Relaxed surfaces of Ga4GeAs2S (I-42m)

Miller indices refer to the conventional cell with roughly a = 5.6 Å, c = 11.3 Å. A slab's termination, or an adsorbate's site, needn't be the most stable one. Unless it was free, the lattice is the bulk crystal's, which may come from another functional.

A (110) slab (6 As, 12 Ga, 3 Ge and 3 S atoms), relaxed in r2SCAN+rVV10 with the first 8 atoms held:
24
Lattice="6.8938 0 0 -2.333 6.487 0 0 0 23.877" pbc="T T F"
S 0 0 10.935
Ga 0.01 2.446 10.935
Ge 2.28 3.244 10.935
Ga 2.262 5.649 10.935
As 3.447 0 12.917
Ga 3.425 2.439 12.893
As -1.167 3.244 12.917
Ga -1.189 5.683 12.942
Ge -2.05 6.288 6.49
S 2.3 3.23 7.033
Ga 0.25 2.087 7.367
Ga 2.681 5.546 7.367
Ga -1.244 5.721 8.797
As 3.429 0.007 8.938
As 5.715 3.258 8.938
Ga 3.429 2.436 8.977
Ge 6.849 0.032 14.852
S 2.279 3.245 14.934
Ga -0.057 2.432 14.974
Ga 2.253 5.717 14.974
Ga 3.816 2.164 16.409
Ga -0.931 5.502 16.431
As -1.017 3.192 17.118
As 1.213 6.364 17.118

A (102) slab (12 As, 24 Ga, 6 Ge and 6 S atoms), relaxed in r2SCAN+rVV10:
48
Lattice="5.6072 0 0 0 15.9053 0 0 0 23.9212" pbc="T T F"
Ge 2.968 9.914 6.491
As 2.906 13.968 6.673
As 2.913 5.948 6.761
S 2.757 2.019 7.055
Ga 1.759 11.9 7.304
Ga 1.723 8.025 7.39
Ga 1.64 15.837 7.45
Ga 1.734 4.037 7.561
Ga 4.043 9.911 8.738
Ga 4.142 13.904 8.791
As 5.526 11.897 8.908
Ga 4.132 1.997 9.004
Ga 4.053 6.003 8.961
S 5.526 7.934 9.024
Ge 5.458 15.904 9
As 5.488 4.012 9.075
Ga 1.318 0.003 10.939
As 2.74 9.941 10.863
S 2.712 13.916 10.882
As 2.712 2.014 10.997
Ge 2.73 5.995 10.986
Ga 1.282 11.901 10.952
Ga 1.327 4.036 11.086
Ga 1.323 7.954 11.051
Ga 4.131 13.892 12.835
As 5.516 0.009 12.924
Ga 4.127 9.973 12.87
Ge 5.533 11.933 12.935
Ga 4.122 2.02 12.983
S 5.515 4.012 13.039
Ga 4.085 6.027 12.97
As 5.544 7.987 13.058
As 2.684 13.915 14.847
Ga 1.328 0.026 14.917
Ge 2.654 2.024 14.922
S 2.723 9.994 14.897
As 2.722 6.031 15.013
Ga 1.249 11.925 14.96
Ga 1.339 4.024 15.13
Ga 1.24 8.017 15.184
Ga 4.538 13.891 16.361
Ga 4.443 2.091 16.471
Ga 4.527 9.903 16.531
Ga 4.562 6.027 16.617
S 5.561 0.003 16.866
As 0.102 3.96 17.248
As 0.109 11.979 17.16
Ge 0.164 8.014 17.431

A (101) slab (12 As, 24 Ga, 6 Ge and 6 S atoms), relaxed in r2SCAN+rVV10 with the first 22 atoms held:
48
Lattice="6.8938 0 0 -2.333 10.2452 0 0 0 29.003" pbc="T T F"
Ga 0.018 4.614 11.343
Ga 2.299 9.737 11.343
S 4.613 4.084 11.991
S 0 9.207 11.991
Ga 1.189 1.024 12.639
Ga 3.469 6.147 12.639
As 5.78 0.496 13.246
As 1.167 5.618 13.246
Ga 4.603 2.535 13.885
Ga -0.01 7.658 13.885
Ge 2.333 2.03 14.501
Ge 4.613 7.153 14.501
Ga 1.189 4.055 15.118
Ga 3.469 9.178 15.118
As 5.78 3.565 15.757
As 1.167 8.687 15.757
Ga 2.351 0.507 16.364
Ga 4.632 5.629 16.364
S 2.333 5.099 17.012
S -2.28 10.222 17.012
Ga 5.802 2.04 17.66
Ga 1.189 7.162 17.66
S 2.278 8.15 6.98
As 3.177 4.463 7.94
As -1.218 9.523 7.944
Ga 1.17 9.758 8.043
Ga 5.289 5.29 8.288
Ga 2.344 6.687 8.681
Ga 0.137 1.072 9.142
Ge 4.658 1.066 9.454
Ge 0.119 6.241 9.565
Ga 3.498 3.106 10.018
Ga -1.203 8.237 10.04
As 1.214 2.557 10.721
As 3.415 7.64 10.715
As 3.475 1.537 18.287
As -1.124 6.604 18.287
Ga 4.642 8.662 18.936
Ga 2.393 3.636 19.01
Ge 0.006 3.298 19.425
Ge 2.376 8.131 19.576
Ga 0.855 9.953 19.845
Ga 5.655 5.209 20.346
Ga 0.452 1.348 20.616
Ga 1.972 6.246 21.032
As 3.478 4.382 21.059
As -1.152 9.443 21.077
S -0.008 6.111 22.018

A (211) slab (10 As, 20 Ga, 5 Ge and 5 S atoms), relaxed in r2SCAN+rVV10 with the first 14 atoms held:
40
Lattice="6.8938 0 0 0.0526 10.5073 0 0 0 25.848" pbc="T T F"
Ga 4.648 9.787 10.958
As 5.78 5.259 11.254
Ga 3.477 6.014 11.534
Ge 4.613 1.508 11.866
Ga 2.343 2.246 12.166
As 3.5 8.263 12.478
Ga 1.197 8.999 12.804
S 2.333 4.511 13.09
Ga 0.034 5.287 13.406
As 1.167 0.759 13.702
Ga 5.758 1.514 13.982
Ge 0.053 7.515 14.314
Ga 4.676 8.253 14.614
As 5.78 3.763 14.926
Ge 6.85 9.79 6.797
As 6.094 7.392 7.33
Ga 4.963 0.554 7.794
S 4.684 2.894 8.188
Ga 3.928 7.512 8.273
Ga 2.651 3.675 8.939
As 3.308 9.744 8.882
Ga 0.936 10.392 9.007
Ge 2.351 6.021 9.352
Ga 6.899 6.791 9.582
As 1.11 2.162 9.998
Ga 5.747 3.004 10.352
S 6.918 8.97 10.727
Ga 3.505 4.548 15.253
S 4.621 0.018 15.509
Ga 2.237 0.682 15.906
As 3.509 6.8 16.234
Ga 1.219 7.59 16.437
Ge 2.14 3.061 16.631
Ga 6.768 3.809 17.187
As 1.479 9.705 17.636
Ga 6.019 10.295 17.558
Ga 5.263 7.723 17.732
S 6.923 6.086 18.007
Ga 3.84 2.639 18.189
As 5.941 2.008 18.86
